Relaxed crystal structures

SrAg2O4 (P42/mmc), relaxed in r2SCAN:
{"group": "P4_2/mmc", "cell": {"a": 6.31, "c": 5.639}, "sites": [["Sr", "2c", 0, 0.5, 0], ["Ag", "4j", 0.2167, 0, 0], ["O", "8n", 0.2261, 0.2261, 0.25]]}

AgB3O5 (P-62c), relaxed in r2SCAN:
{"group": "P-62c", "cell": {"a": 9.139, "c": 9.601}, "sites": [["Ag", "6g", 0.7421, 0, 0], ["B", "6h", 0.1756, 0.0352, 0.25], ["B", "12i", 0.407, 0.0152, 0.1266], ["O", "6h", 0.134, 0.1669, 0.25], ["O", "12i", 0.2864, 0.0583, 0.127], ["O", "6h", 0.4698, -0.011, 0.25], ["O", "6g", 0.4741, 0, 0]]}

AgBO2 (P21/c), relaxed in r2SCAN:
{"group": "P2_1/c", "cell": {"a": 3.748, "b": 4.411, "c": 12.676, "beta": 86.73}, "sites": [["Ag", "2a", 0, 0, 0], ["Ag", "2d", 0.5, 0.5, 0], ["B", "4e", 0.5918, 0.1715, 0.206], ["O", "4e", 0.7787, 0.2799, 0.1193], ["O", "4e", 0.5549, 0.8602, 0.2164]]}

Ag2B4O7 (P31m), no spin, relaxed in r2SCAN:
{"group": "P31m", "cell": {"a": 9.406, "c": 5.712}, "sites": [["Ag", "3c", 0.7021, 0, 0.385], ["Ag", "1a", 0, 0, 0.5266], ["Ag", "2b", "1/3", "2/3", 0.9212], ["B", "6d", 0.3062, 0.149, -0.1392], ["B", "3c", 0.3553, 0, 0.1794], ["B", "3c", 0.3847, 0, 0.5862], ["O", "3c", 0.1549, 0, -0.1596], ["O", "3c", 0.7051, 0, -0.1714], ["O", "6d", 0.383, 0.1487, 0.0954], ["O", "6d", 0.422, 0.1486, 0.6784], ["O", "3c", 0.4497, 0, 0.3663]]}

B2O3 (P-6), relaxed in r2SCAN:
{"group": "P-6", "cell": {"a": 9.517, "c": 7.036}, "sites": [["B", "1c", "1/3", "2/3", 0], ["B", "1f", "2/3", "1/3", 0.5], ["B", "6l", 0.2711, 0.1042, 0.1688], ["B", "3j", 0.2577, 0.8812, 0], ["B", "3k", 0.359, 0.1895, 0.5], ["O", "3j", 0.2558, 0.1694, 0], ["O", "6l", 0.2827, 0.1827, 0.3334], ["O", "6l", 0.2713, 0.9603, 0.1688], ["O", "3j", 0.2316, 0.7279, 0], ["O", "3k", 0.5112, 0.2074, 0.5]]}

B2O3 (P1), relaxed in r2SCAN:
{"group": "P1", "cell": {"a": 7.05, "b": 8.529, "c": 8.834, "alpha": 116.47, "beta": 95.23, "gamma": 91.15}, "sites": [["B", "1a", 0, 0, 0], ["B", "1a", 0.0099, 0.6975, 0.9678], ["B", "1a", 0.0586, 0.2468, 0.2967], ["B", "1a", 0.0743, 0.9033, 0.4813], ["B", "1a", 0.1947, 0.5367, 0.0805], ["B", "1a", 0.2475, 0.5063, 0.4856], ["B", "1a", 0.4022, 0.9674, 0.4565], ["B", "1a", 0.4993, 0.2937, 0.678], ["B", "1a", 0.5148, 0.4365, 0.0176], ["B", "1a", 0.5891, 0.5143, 0.5673], ["B", "1a", 0.7384, 0.9184, 0.4775], ["B", "1a", 0.8564, 0.5226, 0.0737], ["B", "1a", 0.9091, 0.4992, 0.4758], ["B", "1a", 0.9358, 0.029, 0.741], ["O", "1a", 0.0324, 0.4888, 0.1304], ["O", "1a", 0.0482, 0.08, 0.1709], ["O", "1a", 0.0837, 0.5935, 0.5298], ["O", "1a", 0.0941, 0.9865, 0.6559], ["O", "1a", 0.1828, 0.6386, 0.9956], ["O", "1a", 0.2306, 0.8694, 0.3947], ["O", "1a", 0.2347, 0.3322, 0.3686], ["O", "1a", 0.3649, 0.4806, 0.1135], ["O", "1a", 0.4034, 0.137, 0.5731], ["O", "1a", 0.4208, 0.5901, 0.5599], ["O", "1a", 0.4801, 0.3636, 0.8459], ["O", "1a", 0.5625, 0.8873, 0.3908], ["O", "1a", 0.6028, 0.3824, 0.6132], ["O", "1a", 0.6945, 0.455, 0.0999], ["O", "1a", 0.7503, 0.5825, 0.5364], ["O", "1a", 0.7602, 0.0136, 0.6526], ["O", "1a", 0.8454, 0.6242, 0.9886], ["O", "1a", 0.8951, 0.857, 0.3914], ["O", "1a", 0.8968, 0.3241, 0.3627], ["O", "1a", 0.9525, 0.0942, 0.9133], ["O", "1a", 0.9975, 0.8223, 0.9124]]}

B2O3 (P-6), no spin, relaxed in r2SCAN:
{"group": "P-6", "cell": {"a": 8.84, "c": 7.047}, "sites": [["B", "1c", "1/3", "2/3", 0], ["B", "1f", "2/3", "1/3", 0.5], ["B", "6l", 0.2706, 0.1363, 0.1687], ["B", "3j", 0.3651, 0.9659, 0], ["B", "3k", 0.332, 0.2327, 0.5], ["O", "3j", 0.2225, 0.1795, 0], ["O", "6l", 0.2408, 0.1954, 0.3335], ["O", "6l", 0.3467, 0.0335, 0.1685], ["O", "3j", 0.415, 0.8439, 0], ["O", "3k", 0.5091, 0.3242, 0.5]]}

B2O3 (P-6), no spin, relaxed in r2SCAN:
{"group": "P-6", "cell": {"a": 9.053, "c": 7.07}, "sites": [["B", "1c", "1/3", "2/3", 0], ["B", "1f", "2/3", "1/3", 0.5], ["B", "6l", 0.2725, 0.1265, 0.1681], ["B", "3j", 0.3571, 0.9533, 0], ["B", "3k", 0.3343, 0.2022, 0.5], ["O", "3j", 0.231, 0.1744, 0], ["O", "6l", 0.2508, 0.189, 0.3337], ["O", "6l", 0.336, 0.0168, 0.1676], ["O", "3j", 0.4128, 0.8396, 0], ["O", "3k", 0.4954, 0.2281, 0.5]]}

B2O3 (P-4), relaxed in r2SCANh:
{"group": "P-4", "cell": {"a": 8.236, "c": 9.385}, "sites": [["B", "4h", 0.3845, 0.1667, 0.9322], ["B", "4h", 0.3959, 0.1643, 0.6785], ["B", "4h", 0.2592, 0.9502, 0.8024], ["B", "4h", 0.3545, 0.2252, 0.1876], ["B", "4h", 0.4614, 0.1587, 0.4249], ["O", "4h", 0.4419, 0.2309, 0.8065], ["O", "4h", 0.2976, 0.0235, 0.9296], ["O", "4h", 0.3008, 1.0268, 0.6775], ["O", "4h", 0.1833, 0.8056, 0.7971], ["O", "4h", 0.424, 0.2392, 0.0562], ["O", "4h", 0.4467, 0.2501, 0.305], ["O", "4h", 0.4445, 0.2313, 0.5547], ["O", "2g", 0.5, 0, 0.4081]]}

B2O3 (Pc), relaxed in r2SCAN:
{"group": "Pc", "cell": {"a": 8.48, "b": 7.052, "c": 17.65, "beta": 116.62}, "sites": [["B", "2a", 0, 0.0435, 0], ["B", "2a", 0.0482, 0.4382, 0.1927], ["B", "2a", 0.2631, 0.3872, 0.4705], ["B", "2a", 0.2935, 0.4127, 0.3413], ["B", "2a", 0.3247, 0.1129, 0.1118], ["B", "2a", 0.3753, 0.2217, 0.6016], ["B", "2a", 0.3884, 0.4425, 0.1], ["B", "2a", 0.5968, 0.4243, 0.3567], ["B", "2a", 0.7581, 0.3997, 0.8003], ["B", "2a", 0.77, 0.263, 0.3022], ["B", "2a", 0.78, 0.0565, 0.556], ["B", "2a", 0.7893, 0.2755, 0.0984], ["B", "2a", 0.7949, 0.3874, 0.6018], ["B", "2a", 0.8581, 0.0693, 0.8308], ["O", "2a", 0.1546, 0.1276, 0.0532], ["O", "2a", 0.1969, 0.3835, 0.3846], ["O", "2a", 0.2149, 0.4361, 0.2561], ["O", "2a", 0.2801, 0.2215, 0.5144], ["O", "2a", 0.3047, 0.4441, 0.013], ["O", "2a", 0.4066, 0.056, 0.6446], ["O", "2a", 0.4215, 0.2758, 0.1433], ["O", "2a", 0.4361, 0.3897, 0.6446], ["O", "2a", 0.4723, 0.4163, 0.3851], ["O", "2a", 0.6586, 0.4048, 0.8441], ["O", "2a", 0.6667, 0.2587, 0.3441], ["O", "2a", 0.7009, 0.446, 0.0755], ["O", "2a", 0.7056, 0.1126, 0.0615], ["O", "2a", 0.7113, 0.2201, 0.5709], ["O", "2a", 0.8044, 0.4337, 0.2743], ["O", "2a", 0.8136, 0.2318, 0.7834], ["O", "2a", 0.8384, 0.1, 0.2893], ["O", "2a", 0.9102, 0.0673, 0.5313], ["O", "2a", 0.9331, 0.0815, 0.9163], ["O", "2a", 0.9635, 0.2715, 0.1576], ["O", "2a", 0.9706, 0.3914, 0.6583]]}

B2O3 (P-6), relaxed in r2SCANh:
{"group": "P-6", "cell": {"a": 8.844, "c": 7.033}, "sites": [["B", "1a", 0, 0, 0], ["B", "1d", "1/3", "2/3", 0.5], ["B", "3j", 0.0319, 0.2986, 0], ["B", "3k", 0.4349, 0.434, 0.5], ["B", "6l", 0.5311, 0.0624, 0.1687], ["O", "3j", 0.0815, 0.1768, 0], ["O", "3j", 0.4883, 0.3782, 0], ["O", "3k", 0.1756, 0.6562, 0.5], ["O", "6l", 0.0135, 0.366, 0.1683], ["O", "6l", 0.4722, 0.3805, 0.3335]]}

B2O3 (P-62c), relaxed in r2SCANh:
{"group": "P-62c", "cell": {"a": 11.763, "c": 9.429}, "sites": [["B", "2d", "2/3", "1/3", 0.25], ["B", "12i", 0.2385, 0.0328, 0.1245], ["B", "6h", 0.441, 0.1398, 0.25], ["O", "6g", 0.1726, 0, 0], ["O", "6h", 0.1713, 0.997, 0.25], ["O", "12i", 0.3736, 0.1047, 0.1244], ["O", "6h", 0.5741, 0.2042, 0.25]]}

B2O3 (P-6), relaxed in r2SCANh:
{"group": "P-6", "cell": {"a": 9.218, "c": 11.621}, "sites": [["B", "2h", "1/3", "2/3", 0.242], ["B", "1f", "2/3", "1/3", 0.5], ["B", "6l", 0.2544, 0.0799, 0.1059], ["B", "6l", 0.28, 0.1355, 0.3064], ["B", "6l", 0.3576, 0.9461, 0.2284], ["B", "3k", 0.3476, 0.2464, 0.5], ["O", "3j", 0.2237, 0.1213, 0], ["O", "6l", 0.2274, 0.1545, 0.1998], ["O", "6l", 0.3174, -0.0251, 0.1207], ["O", "6l", 0.3522, 0.0375, 0.3196], ["O", "6l", 0.4126, 0.8364, 0.2444], ["O", "6l", 0.2602, 0.2126, 0.3989], ["O", "3k", 0.5165, 0.3261, 0.5]]}

B2O3 (P-6), relaxed in r2SCAN:
{"group": "P-6", "cell": {"a": 9.196, "c": 11.651}, "sites": [["B", "2h", "1/3", "2/3", 0.2418], ["B", "1f", "2/3", "1/3", 0.5], ["B", "6l", 0.2557, 0.0832, 0.1059], ["B", "6l", 0.2797, 0.1376, 0.3064], ["B", "6l", 0.3582, 0.9479, 0.2282], ["B", "3k", 0.347, 0.248, 0.5], ["O", "3j", 0.2247, 0.1249, 0], ["O", "6l", 0.2274, 0.1573, 0.1997], ["O", "6l", 0.3195, 0.9781, 0.1204], ["O", "6l", 0.3522, 0.039, 0.3197], ["O", "6l", 0.413, 0.8372, 0.2443], ["O", "6l", 0.2591, 0.2145, 0.3989], ["O", "3k", 0.5166, 0.3278, 0.5]]}
